Relaxed structures from a DFT study of O on C's site at the Si core of the basal 30° Shockley partial in SiC (P63mc)

They can include metastable forms and reference structures, such as a clean host or a free molecule. Learned potentials proposed many of the starting structures, and made any amorphous part.

The defect in the dipole's cell (C447OSi448, charge -2), relaxed in r2SCAN:
896
Lattice="19.1785 -20.1684 -0.681 18.2296 20.1684 0.7312 0 0 12.3107" pbc="T T T"
C 20.726 -0.309 0.027
Si 11.867 0.265 0.045
Si 17.15 0.311 0.038
Si 20.829 -2.197 0.143
C 15.4 -0.33 0.091
Si 27.676 0.54 0.117
C 17.261 -17.959 0.185
Si 20.828 -17.333 0.186
C 20.885 -15.442 0.247
C 20.902 -5.351 0.246
Si 19.11 -4.727 0.234
C 19.061 -2.832 0.166
C 24.45 -2.796 0.193
Si 15.495 -2.218 0.198
Si 26.232 -2.137 0.209
C 15.549 -15.434 0.293
Si 19.112 -14.812 0.262
C 19.144 -12.913 0.3
C 24.503 -12.928 0.317
Si 15.587 -12.291 0.338
Si 20.927 -12.293 0.298
C 15.593 -10.402 0.333
C 20.933 -10.397 0.305
Si 17.37 -9.773 0.308
Si 22.715 -9.764 0.323
C 17.363 -7.878 0.288
C 22.708 -7.86 0.315
Si 15.583 -7.26 0.303
Si 20.921 -7.244 0.285
C 15.564 -5.374 0.276
C 26.283 -5.308 0.35
Si 13.784 -4.754 0.315
Si 24.479 -4.695 0.277
C 13.745 -2.862 0.278
Si 10.248 -2.315 0.335
C 13.807 -12.904 0.381
C 10.257 -10.386 0.437
C 26.287 -10.408 0.379
Si 12.037 -9.772 0.385
Si 28.07 -9.779 0.442
C 12.032 -7.889 0.361
Si 10.252 -7.282 0.421
Si 26.286 -7.221 0.383
C 10.248 -5.41 0.423
C 28.066 -7.869 0.46
Si 8.477 -4.781 0.494
Si 29.908 -4.775 0.48
C 8.484 -2.904 0.53
C 29.971 -2.923 0.49
C 31.687 -5.385 0.569
Si 4.992 -2.218 0.641
Si 31.769 -2.222 0.634
Si 8.66 0.251 0.585
C 3.213 -2.844 0.653
C 5.067 -0.327 0.737
C 31.935 -0.322 0.757
Si 3.316 0.316 0.764
Si 30.207 0.25 0.775
Si 35.407 0.323 0.822
C 3.42 2.202 0.863
Si 7.045 2.785 0.927
C 8.845 2.115 0.981
Si 33.734 2.845 0.962
C 7.089 4.684 0.991
Si 5.3 5.334 0.961
Si 7.111 7.854 1.04
C 30.184 2.159 1.076
Si 10.696 5.291 1.118
Si 32.017 5.369 1.089
C 10.691 7.206 1.122
Si 28.478 2.972 1.188
C 28.495 4.831 1.187
C 26.71 7.304 1.248
Si 12.472 7.846 1.202
Si 28.49 7.909 1.187
C 12.466 9.745 1.207
Si 24.925 10.405 1.233
C 24.926 12.285 1.225
Si 12.48 12.9 1.23
C 24.998 2.264 1.348
Si 12.522 2.784 1.35
C 12.498 4.681 1.256
C 23.179 4.759 1.338
Si 16.078 5.346 1.328
Si 26.711 5.425 1.265
C 16.053 7.242 1.282
C 21.383 7.267 1.315
Si 17.828 7.874 1.305
Si 23.152 7.903 1.292
C 17.818 9.763 1.289
C 23.147 9.781 1.269
Si 14.251 10.38 1.253
Si 19.595 10.4 1.291
C 14.259 12.276 1.268
C 19.601 12.292 1.294
Si 17.825 12.915 1.299
Si 23.155 12.913 1.268
C 17.848 14.803 1.326
C 23.17 14.794 1.296
Si 16.076 15.436 1.321
Si 21.405 15.434 1.328
C 14.341 2.188 1.421
C 19.708 2.217 1.438
Si 17.92 2.836 1.432
Si 23.225 2.87 1.392
C 17.866 4.725 1.363
Si 21.404 5.375 1.352
C 16.122 17.331 1.379
Si 17.913 17.966 1.401
Si 19.816 0.322 1.547
Si 25.121 0.37 1.503
C 17.99 19.858 1.482
C 18.067 -0.321 1.582
C 23.378 -0.29 1.556
Si 14.454 0.298 1.602
C 19.923 -17.959 1.71
Si 18.158 -17.329 1.732
C 16.399 -2.845 1.737
C 21.744 -2.818 1.703
Si 18.156 -2.209 1.692
Si 23.52 -2.175 1.7
C 12.665 -0.352 1.694
C 18.212 -15.438 1.794
Si 16.445 -14.808 1.831
Si 21.79 -14.819 1.796
C 21.821 -12.916 1.835
Si 18.254 -12.292 1.844
C 18.261 -10.4 1.845
Si 20.04 -9.769 1.841
C 20.032 -7.87 1.825
Si 18.249 -7.252 1.819
C 18.229 -5.363 1.784
C 23.588 -5.331 1.819
Si 16.444 -4.738 1.796
Si 21.789 -4.715 1.778
C 27.231 -2.726 1.809
Si 12.83 -2.233 1.809
C 16.473 -12.912 1.868
Si 12.927 -12.272 1.929
Si 23.607 -12.298 1.853
C 12.928 -10.393 1.916
C 23.61 -10.397 1.868
Si 14.704 -9.77 1.874
Si 25.393 -9.765 1.909
C 14.695 -7.878 1.851
C 25.389 -7.851 1.913
Si 12.914 -7.264 1.888
Si 23.6 -7.23 1.858
C 12.895 -5.377 1.87
Si 11.113 -4.755 1.945
Si 27.193 -4.673 1.892
C 11.068 -2.83 1.95
Si 9.364 -9.769 1.983
C 9.36 -7.894 1.966
Si 7.587 -7.271 2.024
Si 28.965 -7.241 2.017
C 7.595 -5.397 2.043
C 28.979 -5.336 2.02
Si 29.107 -2.343 2.006
O 29.651 -0.788 1.951
Si 5.834 -4.747 2.1
Si 32.572 -4.729 2.137
Si 7.661 -2.255 2.112
C 5.872 -2.855 2.155
C 32.609 -2.828 2.2
Si 2.34 -2.204 2.203
Si 34.413 -2.198 2.243
C 7.821 -0.367 2.188
C 2.409 -0.313 2.28
C 34.486 -0.306 2.349
Si 0.654 0.323 2.301
Si 6.017 0.291 2.266
Si 32.716 0.334 2.373
C 6.121 2.175 2.434
Si 4.337 2.819 2.419
C 32.83 2.22 2.494
C 4.393 4.713 2.483
Si 27.791 0.638 2.638
Si 9.778 2.725 2.611
Si 31.08 2.854 2.597
C 9.791 4.643 2.622
C 31.117 4.75 2.63
Si 7.997 5.305 2.555
C 8.009 7.218 2.585
Si 9.792 7.842 2.65
C 27.582 2.472 2.747
Si 29.37 5.431 2.716
C 29.378 7.307 2.721
C 9.787 9.748 2.671
Si 11.569 10.382 2.736
C 25.809 4.823 2.822
Si 13.395 5.324 2.797
C 13.377 7.226 2.758
C 24.036 7.296 2.832
Si 15.155 7.861 2.809
Si 25.815 7.913 2.789
C 15.145 9.753 2.801
C 20.484 9.772 2.83
C 25.813 9.786 2.766
Si 16.924 10.393 2.824
Si 22.26 10.407 2.812
C 11.57 12.288 2.756
C 16.929 12.289 2.833
C 22.264 12.293 2.81
Si 15.15 12.912 2.817
Si 20.492 12.918 2.834
C 15.171 14.804 2.844
C 11.607 2.134 2.89
C 22.356 2.234 2.948
Si 25.83 2.955 2.856
C 15.192 4.711 2.867
C 20.526 4.738 2.903
Si 18.745 5.36 2.895
Si 24.044 5.414 2.861
C 18.721 7.255 2.852
Si 20.493 7.887 2.851
C 20.512 14.802 2.861
Si 18.743 15.437 2.875
C 18.787 17.329 2.929
C 17.04 2.205 2.979
Si 15.239 2.822 2.95
Si 20.578 2.849 2.964
C 15.408 -0.334 3.135
C 20.709 -0.309 3.104
C 26.107 -0.219 3.054
Si 17.154 0.31 3.095
Si 22.458 0.339 3.066
C 19.058 -2.833 3.245
Si 20.824 -2.197 3.221
C 17.257 -17.955 3.26
Si 20.83 -17.333 3.261
C 20.886 -15.441 3.324
Si 19.112 -14.812 3.339
C 15.565 -5.374 3.35
C 20.9 -5.352 3.323
Si 19.109 -4.728 3.312
C 13.746 -2.866 3.335
C 24.473 -2.777 3.266
Si 15.495 -2.222 3.262
Si 26.272 -2.102 3.292
Si 11.791 0.256 3.294
C 15.547 -15.43 3.369
C 19.144 -12.912 3.378
C 24.501 -12.925 3.395
Si 15.588 -12.288 3.413
Si 20.927 -12.292 3.375
C 15.593 -10.401 3.408
C 20.933 -10.397 3.382
Si 17.371 -9.772 3.384
Si 22.715 -9.765 3.4
C 12.033 -7.888 3.438
C 17.363 -7.877 3.363
C 22.707 -7.861 3.392
Si 15.584 -7.26 3.38
Si 20.92 -7.244 3.362
C 26.287 -5.303 3.427
Si 13.784 -4.756 3.387
Si 24.488 -4.684 3.354
C 13.807 -12.898 3.458
C 10.256 -10.381 3.516
C 26.288 -10.407 3.457
Si 12.038 -9.77 3.461
Si 28.07 -9.776 3.52
C 28.067 -7.864 3.54
Si 10.252 -7.283 3.49
Si 26.286 -7.218 3.46
C 10.247 -5.413 3.493
Si 8.474 -4.787 3.583
Si 29.884 -4.716 3.607
C 8.473 -2.915 3.641
Si 10.228 -2.313 3.596
C 31.663 -5.356 3.653
C 3.214 -2.843 3.724
C 29.897 -2.814 3.653
Si 4.993 -2.217 3.71
Si 31.692 -2.159 3.731
C 5.075 -0.326 3.781
Si 3.32 0.316 3.821
Si 8.59 0.264 3.833
C 31.693 -0.251 3.868
Si 35.399 0.328 3.893
C 3.422 2.202 3.937
Si 29.861 0.49 4.036
Si 7.031 2.802 4.014
Si 33.729 2.849 4.036
Si 5.297 5.339 4.039
C 8.81 2.138 4.077
C 7.081 4.694 4.071
Si 7.111 7.855 4.118
C 10.217 -0.505 4.156
C 30.176 2.33 4.163
Si 10.697 5.292 4.193
Si 32.016 5.377 4.164
C 10.692 7.207 4.198
Si 28.451 3.008 4.267
C 12.504 4.686 4.327
C 28.473 4.86 4.278
Si 26.7 5.443 4.341
C 26.703 7.317 4.326
Si 12.473 7.846 4.28
Si 28.487 7.916 4.268
C 12.465 9.747 4.286
C 23.147 9.783 4.349
Si 14.247 10.386 4.331
Si 24.925 10.407 4.312
C 14.25 12.287 4.346
C 24.927 12.287 4.302
Si 12.468 12.917 4.31
Si 23.155 12.914 4.344
C 24.989 2.273 4.418
Si 12.535 2.794 4.421
C 17.865 4.724 4.441
C 23.176 4.762 4.415
Si 16.076 5.345 4.407
Si 21.402 5.377 4.431
C 16.053 7.242 4.361
C 21.382 7.269 4.393
Si 17.827 7.875 4.383
Si 23.151 7.905 4.372
C 17.817 9.764 4.367
Si 19.595 10.401 4.37
C 19.6 12.293 4.372
Si 17.823 12.917 4.377
C 17.846 14.804 4.404
C 23.17 14.795 4.369
Si 16.073 15.44 4.397
Si 21.405 15.434 4.403
Si 25.117 0.379 4.535
C 14.358 2.19 4.494
C 19.705 2.216 4.517
Si 17.916 2.835 4.511
Si 23.22 2.873 4.467
C 16.119 17.333 4.452
Si 17.91 17.968 4.476
C 23.368 -0.286 4.608
Si 19.804 0.321 4.625
C 17.983 19.86 4.557
C 18.048 -0.32 4.662
Si 14.539 0.297 4.665
C 19.925 -17.959 4.785
Si 18.158 -17.329 4.807
C 16.388 -2.842 4.815
C 21.744 -2.818 4.775
Si 18.149 -2.208 4.77
Si 23.517 -2.171 4.768
C 12.849 -0.368 4.751
C 18.212 -15.438 4.871
Si 16.444 -14.807 4.909
Si 21.787 -14.815 4.874
C 16.472 -12.909 4.946
C 21.82 -12.913 4.912
Si 18.254 -12.291 4.921
Si 23.607 -12.297 4.932
C 18.26 -10.399 4.923
C 23.61 -10.396 4.946
Si 20.04 -9.769 4.918
C 14.706 -7.89 4.929
C 20.031 -7.87 4.903
Si 18.248 -7.252 4.897
Si 23.6 -7.23 4.933
C 12.928 -5.416 4.948
C 18.225 -5.362 4.862
C 23.588 -5.332 4.891
Si 16.439 -4.737 4.875
Si 21.789 -4.715 4.853
C 27.193 -2.733 4.903
Si 12.875 -2.26 4.883
Si 12.928 -12.268 5.009
C 12.93 -10.389 4.994
Si 14.71 -9.774 4.952
Si 25.394 -9.764 4.987
C 9.363 -7.885 5.045
C 25.389 -7.85 4.989
Si 12.931 -7.284 4.966
Si 11.154 -4.835 5.019
Si 27.187 -4.661 4.977
C 11.168 -3.006 5.019
Si 9.365 -9.765 5.063
Si 7.586 -7.273 5.104
Si 28.962 -7.234 5.097
C 7.587 -5.402 5.124
C 28.968 -5.332 5.111
Si 5.825 -4.752 5.178
Si 32.572 -4.715 5.209
C 5.84 -2.868 5.234
Si 7.598 -2.247 5.193
Si 29.006 -2.141 5.203
C 32.609 -2.813 5.257
Si 2.346 -2.204 5.279
Si 34.409 -2.192 5.31
C 7.611 -0.358 5.287
C 2.426 -0.313 5.354
C 34.472 -0.298 5.401
Si 0.66 0.323 5.374
Si 5.922 0.306 5.357
Si 32.699 0.349 5.422
C 6.097 2.188 5.514
Si 4.327 2.831 5.498
C 29.128 -0.265 5.583
C 32.826 2.232 5.569
C 4.387 4.721 5.561
Si 8 5.305 5.632
Si 9.795 2.739 5.679
Si 31.087 2.898 5.673
C 9.797 4.651 5.698
C 31.123 4.779 5.719
C 8.01 7.219 5.663
Si 9.793 7.842 5.728
C 9.788 9.749 5.749
C 27.581 2.388 5.808
Si 29.372 5.445 5.794
C 13.376 7.225 5.836
C 29.378 7.316 5.8
C 25.814 9.789 5.846
Si 11.569 10.386 5.814
C 11.567 12.294 5.835
C 10.242 -0.514 5.896
C 11.637 2.153 5.95
Si 25.83 2.941 5.928
C 15.191 4.71 5.948
C 25.815 4.811 5.9
Si 13.393 5.322 5.878
Si 24.047 5.408 5.939
C 18.721 7.255 5.93
C 24.039 7.292 5.91
Si 15.154 7.862 5.886
Si 20.493 7.887 5.929
Si 25.815 7.915 5.87
C 15.143 9.755 5.878
C 20.485 9.773 5.909
Si 16.923 10.394 5.902
Si 22.261 10.408 5.891
C 16.927 12.291 5.91
C 22.265 12.295 5.888
Si 15.147 12.917 5.895
Si 20.492 12.919 5.912
C 15.169 14.809 5.92
C 20.513 14.803 5.938
C 22.359 2.233 6.027
Si 15.236 2.821 6.031
Si 20.579 2.848 6.042
C 20.527 4.737 5.981
Si 18.746 5.36 5.973
Si 18.744 15.439 5.951
C 18.789 17.331 6.003
C 25.936 -0.282 6.086
Si 22.463 0.338 6.135
C 17.037 2.206 6.062
C 15.4 -0.33 6.246
C 20.713 -0.311 6.179
Si 11.867 0.265 6.2
Si 17.151 0.311 6.193
Si 27.569 0.566 6.186
C 17.257 -17.955 6.334
Si 20.828 -17.332 6.339
C 19.058 -2.833 6.32
C 24.432 -2.801 6.348
Si 20.825 -2.199 6.296
C 15.548 -15.43 6.448
C 20.885 -15.441 6.401
Si 19.112 -14.811 6.416
C 17.363 -7.877 6.443
Si 20.92 -7.244 6.439
C 15.565 -5.374 6.431
C 20.9 -5.352 6.399
Si 19.109 -4.728 6.388
Si 24.474 -4.697 6.433
C 13.745 -2.862 6.434
Si 15.495 -2.218 6.353
Si 26.206 -2.135 6.361
C 13.809 -12.894 6.54
C 19.143 -12.912 6.455
C 24.503 -12.928 6.472
Si 15.589 -12.286 6.494
Si 20.927 -12.292 6.453
C 15.594 -10.4 6.489
C 20.933 -10.397 6.46
C 26.288 -10.407 6.534
Si 12.038 -9.771 6.542
Si 17.371 -9.771 6.463
Si 22.714 -9.764 6.478
C 12.033 -7.889 6.517
C 22.707 -7.86 6.469
Si 15.584 -7.26 6.459
Si 26.284 -7.217 6.539
C 26.279 -5.304 6.507
Si 13.784 -4.754 6.47
Si 10.248 -2.314 6.491
C 10.256 -10.383 6.595
Si 28.069 -9.776 6.597
C 28.064 -7.864 6.617
Si 10.252 -7.282 6.577
C 10.248 -5.41 6.578
Si 8.477 -4.781 6.65
C 31.67 -5.353 6.728
Si 29.892 -4.703 6.676
C 8.485 -2.904 6.686
C 29.932 -2.807 6.726
Si 8.66 0.251 6.74
C 3.214 -2.844 6.806
Si 4.992 -2.217 6.795
Si 31.743 -2.187 6.814
C 5.067 -0.327 6.891
Si 3.317 0.317 6.916
C 31.865 -0.296 6.969
Si 35.394 0.327 6.961
C 3.42 2.203 7.016
Si 30.137 0.349 7.075
C 8.845 2.115 7.136
Si 7.045 2.786 7.082
Si 33.731 2.848 7.112
C 7.089 4.684 7.147
Si 5.3 5.334 7.117
C 30.195 2.249 7.203
Si 32.02 5.384 7.247
Si 7.111 7.855 7.195
Si 28.478 2.979 7.327
C 28.486 4.836 7.343
Si 10.696 5.291 7.273
C 10.692 7.207 7.277
Si 28.489 7.912 7.348
C 12.498 4.681 7.411
Si 26.709 5.428 7.418
C 16.054 7.243 7.437
C 26.707 7.306 7.403
Si 12.472 7.847 7.357
C 12.465 9.748 7.362
C 17.817 9.764 7.444
C 23.148 9.78 7.427
Si 14.247 10.387 7.409
Si 19.595 10.401 7.447
Si 24.925 10.405 7.391
C 14.251 12.287 7.424
C 19.6 12.293 7.449
C 24.926 12.285 7.381
Si 12.47 12.92 7.386
Si 23.155 12.913 7.424
C 24.997 2.257 7.5
Si 12.522 2.783 7.505
Si 23.225 2.868 7.548
C 17.867 4.725 7.519
C 23.181 4.757 7.494
Si 16.078 5.347 7.484
Si 21.404 5.374 7.509
C 21.384 7.266 7.471
Si 17.828 7.875 7.46
Si 23.153 7.901 7.45
Si 17.823 12.917 7.454
C 17.846 14.805 7.48
C 23.17 14.794 7.451
Si 16.073 15.441 7.472
Si 21.405 15.434 7.482
C 16.118 17.337 7.523
Si 17.91 17.968 7.549
Si 25.075 0.356 7.63
C 14.341 2.188 7.577
C 19.709 2.216 7.596
Si 17.92 2.836 7.588
C 17.981 19.86 7.625
C 18.067 -0.321 7.739
C 23.346 -0.297 7.706
Si 19.816 0.321 7.705
Si 18.157 -2.21 7.848
C 12.666 -0.352 7.849
Si 14.455 0.298 7.758
C 19.923 -17.959 7.862
Si 18.159 -17.329 7.883
C 18.213 -15.438 7.949
C 18.229 -5.363 7.94
Si 21.785 -4.718 7.933
C 16.399 -2.846 7.892
C 21.734 -2.823 7.858
Si 23.504 -2.181 7.854
Si 16.446 -14.808 7.986
Si 21.789 -14.819 7.951
C 16.474 -12.912 8.024
C 21.821 -12.917 7.99
Si 18.255 -12.292 7.999
Si 23.607 -12.298 8.009
C 18.261 -10.4 8
C 23.609 -10.397 8.023
Si 14.704 -9.771 8.031
Si 20.04 -9.769 7.996
C 14.695 -7.879 8.007
C 20.032 -7.87 7.981
Si 12.913 -7.264 8.044
Si 18.249 -7.253 7.975
Si 23.597 -7.233 8.013
C 12.895 -5.377 8.026
C 23.583 -5.336 7.974
Si 16.444 -4.738 7.952
C 27.204 -2.724 7.97
Si 12.83 -2.233 7.964
Si 12.926 -12.275 8.089
C 12.927 -10.395 8.074
Si 9.364 -9.77 8.141
Si 25.392 -9.766 8.064
C 9.36 -7.894 8.122
C 25.386 -7.853 8.067
Si 11.113 -4.755 8.101
Si 27.19 -4.659 8.05
C 11.068 -2.83 8.105
Si 7.587 -7.271 8.18
Si 28.963 -7.234 8.171
C 7.595 -5.397 8.199
C 28.972 -5.329 8.182
Si 5.834 -4.747 8.255
Si 32.579 -4.726 8.289
C 5.871 -2.855 8.31
C 32.628 -2.83 8.347
Si 7.66 -2.255 8.267
Si 29.05 -2.161 8.271
C 7.821 -0.367 8.343
Si 2.34 -2.204 8.354
Si 34.427 -2.199 8.394
C 2.41 -0.313 8.43
Si 0.656 0.324 8.448
Si 6.017 0.291 8.421
C 34.515 -0.307 8.496
Si 32.76 0.332 8.529
Si 27.635 0.555 8.534
C 29.27 -0.298 8.604
C 6.121 2.175 8.589
C 32.84 2.22 8.648
Si 4.337 2.819 8.574
C 4.392 4.713 8.638
Si 31.091 2.863 8.739
Si 7.997 5.305 8.71
C 8.009 7.218 8.74
Si 9.777 2.725 8.766
C 9.791 4.644 8.777
C 31.122 4.752 8.79
Si 9.793 7.842 8.805
C 9.788 9.747 8.825
C 27.62 2.371 8.896
Si 29.369 5.416 8.876
C 13.377 7.226 8.912
C 29.377 7.297 8.878
Si 25.819 7.907 8.947
C 25.814 9.782 8.923
Si 11.568 10.385 8.89
C 11.568 12.293 8.91
C 11.606 2.134 9.046
Si 25.855 2.922 9.009
C 15.192 4.711 9.023
C 25.827 4.795 8.975
Si 13.395 5.324 8.952
Si 24.055 5.399 9.017
C 18.722 7.254 9.007
C 24.043 7.285 8.987
Si 15.154 7.862 8.963
Si 20.494 7.885 9.006
C 15.144 9.755 8.954
C 20.485 9.771 8.986
Si 16.924 10.393 8.979
Si 22.261 10.405 8.969
C 16.93 12.289 8.988
C 22.265 12.293 8.965
Si 15.151 12.913 8.972
Si 20.492 12.918 8.989
C 15.176 14.804 8.997
C 20.512 14.802 9.015
Si 18.744 15.438 9.027
C 17.04 2.205 9.135
C 22.362 2.231 9.108
Si 15.239 2.821 9.106
Si 20.581 2.847 9.121
C 20.529 4.736 9.059
Si 18.747 5.359 9.051
C 18.788 17.33 9.078
C 26.063 -0.248 9.185
Si 22.464 0.337 9.23
C 15.409 -0.334 9.291
C 20.714 -0.31 9.267
Si 17.155 0.31 9.252
C 17.266 -17.957 9.413
Si 20.829 -17.334 9.415
C 19.057 -2.833 9.402
C 24.452 -2.79 9.423
Si 15.496 -2.222 9.418
Si 20.823 -2.198 9.379
Si 26.24 -2.123 9.441
Si 11.791 0.255 9.449
C 15.551 -15.433 9.525
C 20.885 -15.442 9.479
Si 19.112 -14.813 9.494
C 19.144 -12.913 9.533
C 24.501 -12.926 9.55
Si 20.927 -12.293 9.53
C 20.933 -10.398 9.538
Si 17.37 -9.773 9.54
C 17.363 -7.878 9.519
C 22.706 -7.863 9.549
Si 15.584 -7.261 9.536
Si 20.92 -7.245 9.519
C 15.565 -5.375 9.506
C 20.899 -5.352 9.48
Si 13.785 -4.757 9.543
Si 19.108 -4.728 9.468
Si 24.481 -4.692 9.509
C 13.746 -2.866 9.491
C 13.807 -12.908 9.618
Si 15.588 -12.292 9.57
C 15.592 -10.404 9.563
C 26.286 -10.41 9.612
Si 12.037 -9.773 9.617
Si 22.714 -9.766 9.556
C 12.032 -7.89 9.594
Si 10.252 -7.283 9.645
Si 26.284 -7.22 9.613
C 10.247 -5.413 9.649
C 26.282 -5.308 9.58
C 10.256 -10.387 9.672
Si 28.068 -9.781 9.672
C 28.063 -7.873 9.688
Si 8.474 -4.787 9.738
Si 29.893 -4.718 9.75
C 31.672 -5.364 9.805
C 8.473 -2.915 9.796
C 29.937 -2.822 9.803
Si 10.228 -2.313 9.751
C 3.213 -2.843 9.879
Si 4.993 -2.217 9.865
Si 31.752 -2.196 9.895
C 5.074 -0.326 9.935
Si 3.318 0.316 9.975
Si 8.589 0.264 9.988
Si 35.429 0.325 10.043
C 31.864 -0.302 10.055
Si 30.108 0.345 10.133
C 3.421 2.202 10.091
C 8.81 2.138 10.232
Si 7.03 2.802 10.169
Si 33.739 2.848 10.19
C 7.081 4.694 10.226
Si 5.296 5.338 10.194
C 10.217 -0.505 10.312
C 30.205 2.23 10.283
Si 10.697 5.292 10.348
Si 32.017 5.363 10.324
Si 7.11 7.853 10.273
Si 28.478 2.916 10.425
C 28.484 4.796 10.427
C 10.692 7.207 10.353
Si 12.473 7.846 10.434
Si 28.489 7.907 10.423
C 12.466 9.746 10.439
C 12.503 4.686 10.482
Si 26.715 5.414 10.497
C 16.053 7.241 10.515
C 21.385 7.266 10.549
C 26.711 7.296 10.481
Si 17.828 7.874 10.538
Si 23.155 7.899 10.527
C 17.818 9.763 10.521
C 23.148 9.779 10.503
Si 14.249 10.384 10.486
Si 19.595 10.4 10.524
Si 24.925 10.404 10.467
C 14.253 12.284 10.501
C 19.601 12.292 10.527
C 24.926 12.285 10.457
Si 12.472 12.912 10.464
Si 17.826 12.914 10.531
Si 23.155 12.913 10.499
C 23.17 14.794 10.524
C 14.358 2.19 10.649
C 25.01 2.265 10.578
Si 12.535 2.793 10.576
Si 23.233 2.867 10.625
C 17.866 4.724 10.596
C 23.185 4.755 10.571
Si 16.076 5.345 10.561
Si 21.407 5.373 10.586
C 17.851 14.802 10.558
Si 16.081 15.435 10.55
Si 21.405 15.434 10.558
C 16.133 17.328 10.603
Si 17.92 17.966 10.628
Si 25.156 0.377 10.709
C 19.707 2.215 10.673
Si 17.917 2.834 10.666
C 18.004 19.857 10.707
C 18.05 -0.32 10.82
C 23.397 -0.286 10.777
Si 14.538 0.297 10.82
Si 19.808 0.321 10.785
C 19.927 -17.961 10.942
C 21.745 -2.818 10.934
Si 18.15 -2.208 10.927
Si 23.52 -2.174 10.929
C 12.849 -0.368 10.906
Si 18.161 -17.332 10.965
C 18.214 -15.44 11.028
Si 21.786 -14.816 11.03
C 18.226 -5.362 11.018
C 23.587 -5.335 11.049
Si 16.439 -4.737 11.031
Si 21.789 -4.715 11.01
C 16.389 -2.842 10.972
C 27.198 -2.744 11.048
Si 12.875 -2.26 11.038
Si 16.446 -14.81 11.065
C 16.473 -12.912 11.102
C 21.82 -12.914 11.068
Si 18.255 -12.292 11.077
Si 23.607 -12.298 11.087
C 12.928 -10.395 11.15
C 18.26 -10.4 11.078
C 23.61 -10.397 11.101
Si 14.708 -9.777 11.108
Si 20.039 -9.769 11.074
Si 25.393 -9.766 11.142
C 14.705 -7.892 11.084
C 20.031 -7.87 11.059
C 25.389 -7.852 11.145
Si 12.93 -7.284 11.121
Si 18.247 -7.253 11.053
Si 23.599 -7.232 11.09
C 12.928 -5.417 11.103
Si 27.189 -4.673 11.125
Si 12.927 -12.275 11.163
Si 9.365 -9.767 11.217
C 9.363 -7.887 11.2
Si 28.961 -7.253 11.241
C 28.966 -5.362 11.244
Si 11.154 -4.835 11.175
C 11.168 -3.006 11.175
Si 7.586 -7.273 11.258
C 7.587 -5.402 11.279
Si 5.824 -4.753 11.334
Si 7.598 -2.247 11.348
Si 29.028 -2.182 11.327
Si 32.589 -4.741 11.363
C 5.839 -2.868 11.389
C 32.651 -2.85 11.414
Si 2.347 -2.205 11.435
C 7.61 -0.358 11.442
Si 34.44 -2.204 11.467
C 2.429 -0.314 11.512
Si 0.665 0.321 11.533
Si 5.921 0.306 11.512
C 29.167 -0.294 11.616
C 34.545 -0.313 11.561
Si 32.806 0.329 11.577
C 6.097 2.188 11.67
C 32.85 2.215 11.724
Si 4.326 2.83 11.654
C 4.386 4.72 11.717
Si 9.795 2.739 11.834
Si 31.093 2.833 11.822
Si 7.999 5.305 11.787
C 8.009 7.218 11.818
C 9.796 4.651 11.853
C 31.119 4.731 11.874
Si 29.372 5.416 11.943
Si 9.793 7.841 11.882
C 9.787 9.747 11.903
C 27.603 2.348 11.99
Si 13.392 5.321 12.033
C 13.375 7.224 11.991
C 29.38 7.296 11.95
Si 15.154 7.86 12.041
Si 25.82 7.907 12.023
C 15.145 9.752 12.032
C 25.815 9.783 11.999
Si 11.57 10.38 11.968
Si 22.261 10.407 12.045
C 11.57 12.285 11.987
C 22.265 12.294 12.042
Si 15.155 12.907 12.049
C 10.241 -0.514 12.051
C 11.637 2.153 12.105
Si 25.85 2.924 12.093
C 15.19 4.71 12.103
C 20.529 4.736 12.135
C 25.826 4.796 12.057
Si 18.747 5.359 12.127
Si 24.055 5.4 12.095
C 18.722 7.254 12.085
C 24.043 7.286 12.066
Si 20.494 7.885 12.083
C 20.485 9.771 12.063
Si 16.926 10.391 12.057
C 16.933 12.285 12.065
Si 20.493 12.918 12.067
C 15.183 14.796 12.074
C 20.514 14.803 12.094
Si 18.745 15.438 12.107
C 17.037 2.206 12.217
C 22.365 2.232 12.182
Si 15.236 2.821 12.186
Si 20.583 2.847 12.197
C 18.791 17.33 12.161
C 26.017 -0.267 12.286
Si 22.482 0.338 12.297
